Relaxed structures: Pnma YF3(010) on Fm-3m RbCl(100)

3 cells of YF3(010) on 4 of RbCl(100), with [100] along [001]; the film is strained by +2.9% and +0.7% in the plane and −1.1% along its normal. The learned potential PET-MAD placed the film on the substrate, for up to three pairs of terminations. DFT then relaxed up to 6 Å on each side of the interface, with the rest of the substrate held and the rest of the film rigid, and the same atoms of each slab alone.

The interface (24 Cl, 108 F, 24 Rb and 36 Y atoms), relaxed in r2SCAN+rVV10:
192
Lattice="4.634 4.634 0 -9.268 9.268 0 0 0 51.2" pbc="T T F"
Cl -0.005 0.005 6.513
Rb -2.32 2.321 6.516
Rb 2.314 2.321 6.516
Cl -4.639 4.639 6.513
Cl -0.005 4.639 6.513
Rb -6.954 6.955 6.516
Rb -2.32 6.955 6.516
Cl -4.639 9.273 6.513
Rb 0.008 0.008 9.773
Cl -2.314 2.325 9.763
Cl 2.32 2.324 9.763
Rb -4.626 4.642 9.773
Rb 0.008 4.642 9.773
Cl -6.948 6.959 9.763
Cl -2.314 6.958 9.763
Rb -4.626 9.276 9.773
Cl 0 0 13.058
Rb -2.317 2.317 13.058
Rb 2.317 2.317 13.058
Cl -4.634 4.634 13.058
Cl 0 4.634 13.058
Rb -6.951 6.951 13.058
Rb -2.317 6.951 13.058
Cl -4.634 9.268 13.058
Rb 0 0 16.335
Cl -2.317 2.317 16.335
Cl 2.317 2.317 16.335
Rb -4.634 4.634 16.335
Rb 0 4.634 16.335
Cl -6.951 6.951 16.335
Cl -2.317 6.951 16.335
Rb -4.634 9.268 16.335
Rb -2.304 2.322 19.532
Rb -2.312 6.965 19.532
Cl 0.023 4.628 19.562
Cl -4.641 4.658 19.561
Rb 2.339 2.377 19.709
Rb -6.892 6.974 19.708
Cl -9.188 9.269 19.702
Cl -4.634 9.35 19.7
Cl 2.354 6.882 22.65
Cl -2.39 6.992 22.651
Rb -0.034 4.656 22.797
Rb 0.019 9.237 22.796
Rb -9.172 9.311 23.009
Rb -4.594 9.367 23.007
Cl 2.398 2.468 23.361
Cl -6.8 7.033 23.36
F 1.625 5.057 25.25
F -4.208 6.254 25.25
F -1.205 3.461 25.289
F -1.167 8.057 25.289
F -7.437 9.501 25.251
F -4.398 11.095 25.25
F 3.962 4.05 26.224
F -5.214 8.592 26.224
Y -7.418 7.586 26.345
Y -6.312 11.114 26.347
Y -1.427 1.533 26.471
F 0.798 2.571 26.476
F -2.169 5.681 26.546
F 1.052 7.095 26.548
Y -3.096 7.837 26.469
F -2.06 10.061 26.473
Y -4.438 4.556 26.602
Y -0.073 4.825 26.602
F -7.346 9.52 27.721
F -4.377 11.184 27.72
F -1.301 3.348 27.838
F 1.827 4.914 27.803
F -4.348 6.457 27.802
F -1.281 7.962 27.838
F -0.524 1.002 28.536
F -6.706 7.203 28.548
F -3.63 8.739 28.536
F -6.695 11.825 28.549
F -3.64 4.141 28.648
F -0.489 5.623 28.649
Y -7.867 10.291 29.817
Y -3.606 10.665 29.817
F 0.502 3.331 29.871
Y -1.709 4.116 29.904
Y 2.604 4.456 29.875
F -2.597 6.439 29.89
F 1.808 6.666 29.889
Y -4.807 7.234 29.874
Y -0.513 7.554 29.905
F -5.675 9.525 29.879
F -1.3 9.766 29.871
F -4.374 12.857 29.879
F -0.541 1.062 31.125
F -3.63 4.151 31.125
F -0.48 5.636 31.129
F -6.72 7.241 31.125
F -3.569 8.725 31.129
F -6.659 11.814 31.129
F -1.293 3.396 31.98
F 1.861 4.88 31.982
F -4.383 6.485 31.98
F -1.228 7.969 31.982
F -7.472 9.574 31.98
F -4.317 11.059 31.982
Y -1.242 1.461 33.243
F 0.815 2.609 33.243
Y -4.331 4.55 33.243
Y -0.074 4.92 33.243
F -2.275 5.698 33.243
F 1.072 6.989 33.244
Y -7.42 7.64 33.243
Y -3.163 8.009 33.243
F -5.364 8.788 33.243
F -2.018 10.078 33.244
Y -6.253 11.099 33.243
F -5.107 13.168 33.244
F -1.294 3.397 34.505
F 1.86 4.88 34.505
F -4.383 6.487 34.505
F -1.229 7.97 34.505
F -7.473 9.576 34.505
F -4.319 11.059 34.505
F -0.542 1.064 35.361
F -3.631 4.153 35.361
F -0.478 5.636 35.358
F -6.72 7.242 35.361
F -3.567 8.725 35.358
F -6.657 11.815 35.358
F 0.503 3.334 36.623
Y -1.697 4.109 36.621
Y 2.562 4.482 36.621
F -2.587 6.423 36.623
F 1.793 6.677 36.621
Y -4.786 7.199 36.621
Y -0.528 7.571 36.621
F -5.676 9.512 36.623
F -1.296 9.766 36.621
Y -7.876 10.288 36.621
Y -3.617 10.66 36.621
F -4.385 12.856 36.621
F -0.541 1.062 37.882
F -3.63 4.151 37.882
F -0.48 5.636 37.887
F -6.72 7.241 37.882
F -3.569 8.725 37.887
F -6.659 11.814 37.887
F -1.293 3.396 38.737
F 1.861 4.88 38.739
F -4.383 6.485 38.737
F -1.228 7.969 38.739
F -7.472 9.574 38.737
F -4.317 11.059 38.739
Y -1.258 1.474 40.008
F 0.818 2.605 39.998
Y -4.348 4.563 40.008
Y -0.065 4.914 40.008
F -2.272 5.695 39.998
F 1.068 6.991 39.996
Y -7.437 7.653 40.008
Y -3.154 8.004 40.008
F -5.361 8.784 39.998
F -2.022 10.08 39.996
Y -6.244 11.093 40.008
F -5.111 13.17 39.996
F -1.267 3.405 41.29
F 1.865 4.902 41.291
F -4.356 6.495 41.29
F -1.224 7.991 41.291
F -7.446 9.584 41.29
F -4.313 11.081 41.291
F -0.499 1.023 42.101
F 2.571 2.583 42.101
F -3.589 4.112 42.101
F -0.518 5.672 42.101
F -6.678 7.201 42.101
F -3.608 8.761 42.101
Y -1.727 4.202 43.408
Y 2.667 4.446 43.407
Y -4.816 7.292 43.408
Y -0.423 7.535 43.407
Y -7.906 10.381 43.408
Y -3.512 10.624 43.407
F 0.414 3.385 43.452
F -2.676 6.474 43.452
F 1.849 6.589 43.453
F -5.765 9.563 43.452
F -1.24 9.678 43.453
F -4.329 12.768 43.453
F -0.479 0.931 44.66
F 2.484 2.604 44.658
F -3.569 4.02 44.66
F -0.605 5.694 44.658
F -6.658 7.11 44.66
F -3.694 8.783 44.658

The strained slab of Pnma YF3(010) alone (108 F and 36 Y atoms), relaxed in r2SCAN+rVV10:
144
Lattice="4.634 4.634 0 -9.268 9.268 0 0 0 33.6" pbc="T T F"
F -1.163 3.335 7.102
F 1.796 5.01 7.102
F -4.251 6.422 7.101
F -1.294 8.099 7.101
F -7.34 9.511 7.101
F -4.385 11.188 7.101
Y -1.356 1.497 8.343
F 0.913 2.557 8.299
Y -4.447 4.586 8.343
Y -0.041 4.816 8.343
F -2.175 5.65 8.298
F 1.02 7.086 8.296
Y -7.537 7.675 8.343
Y -3.131 7.904 8.343
F -5.265 8.738 8.297
F -2.069 10.176 8.298
Y -6.221 10.993 8.343
F -5.156 13.266 8.299
F 1.82 4.924 9.65
F -4.36 11.102 9.65
F -1.248 3.358 9.65
F -4.338 6.447 9.65
F -1.271 8.014 9.65
F -7.427 9.536 9.65
F -0.537 1.04 10.445
F -3.627 4.129 10.445
F -0.499 5.636 10.446
F -6.716 7.217 10.445
F -3.588 8.724 10.447
F -6.679 11.814 10.446
F 0.506 3.344 11.742
Y -1.703 4.129 11.733
Y 2.59 4.47 11.734
F -2.583 6.433 11.742
F 1.804 6.679 11.742
Y -4.793 7.218 11.733
Y -0.499 7.559 11.734
F -5.673 9.522 11.743
F -1.286 9.768 11.741
Y -7.882 10.307 11.733
Y -3.589 10.648 11.734
F -4.375 12.857 11.742
F -0.536 1.065 12.992
F -3.626 4.155 12.992
F -0.475 5.639 12.996
F -6.715 7.244 12.992
F -3.564 8.728 12.996
F -6.654 11.818 12.996
F -1.288 3.399 13.847
F 1.866 4.883 13.849
F -4.378 6.489 13.847
F -1.223 7.973 13.849
F -7.467 9.578 13.847
F -4.312 11.062 13.849
Y -1.237 1.464 15.111
F 0.82 2.612 15.11
Y -4.326 4.554 15.111
Y -0.069 4.924 15.111
F -2.27 5.702 15.11
F 1.076 6.992 15.111
Y -7.416 7.643 15.111
Y -3.158 8.013 15.111
F -5.359 8.791 15.11
F -2.013 10.082 15.111
Y -6.248 11.102 15.111
F -5.102 13.171 15.111
F -1.289 3.401 16.373
F 1.865 4.884 16.373
F -4.378 6.49 16.373
F -1.224 7.973 16.373
F -7.468 9.579 16.373
F -4.314 11.063 16.373
F -0.537 1.067 17.228
F -3.626 4.157 17.228
F -0.473 5.639 17.226
F -6.715 7.246 17.228
F -3.562 8.729 17.226
F -6.652 11.818 17.226
F 0.508 3.337 18.49
Y -1.692 4.113 18.489
Y 2.567 4.485 18.489
F -2.582 6.426 18.49
F 1.798 6.68 18.488
Y -4.781 7.202 18.489
Y -0.523 7.574 18.489
F -5.671 9.516 18.49
F -1.291 9.77 18.488
Y -7.871 10.292 18.489
Y -3.612 10.664 18.489
F -4.38 12.859 18.488
F -0.536 1.065 19.75
F -3.626 4.155 19.75
F -0.475 5.639 19.754
F -6.715 7.244 19.75
F -3.564 8.728 19.754
F -6.654 11.818 19.754
F -1.288 3.399 20.605
F 1.866 4.883 20.607
F -4.378 6.489 20.605
F -1.223 7.973 20.607
F -7.467 9.578 20.605
F -4.312 11.062 20.607
Y -1.253 1.478 21.876
F 0.823 2.609 21.866
Y -4.343 4.567 21.876
Y -0.06 4.918 21.876
F -2.267 5.698 21.866
F 1.073 6.994 21.864
Y -7.432 7.656 21.876
Y -3.149 8.007 21.876
F -5.356 8.787 21.866
F -2.017 10.084 21.864
Y -6.239 11.097 21.876
F -5.106 13.173 21.864
F -1.262 3.409 23.157
F 1.87 4.905 23.158
F -4.351 6.498 23.157
F -1.219 7.995 23.158
F -7.441 9.587 23.157
F -4.308 11.084 23.158
F -0.495 1.026 23.968
F 2.576 2.586 23.968
F -3.584 4.115 23.968
F -0.513 5.676 23.968
F -6.673 7.205 23.968
F -3.603 8.765 23.968
F 0.418 3.388 25.319
Y -1.722 4.206 25.276
Y 2.672 4.449 25.275
F -2.671 6.477 25.319
F 1.854 6.592 25.321
Y -4.811 7.295 25.276
Y -0.418 7.538 25.275
F -5.76 9.567 25.319
F -1.235 9.682 25.321
Y -7.901 10.385 25.276
Y -3.507 10.628 25.275
F -4.324 12.771 25.321
F -0.475 0.935 26.528
F 2.489 2.608 26.526
F -3.564 4.024 26.528
F -0.6 5.697 26.526
F -6.653 7.113 26.528
F -3.689 8.786 26.526
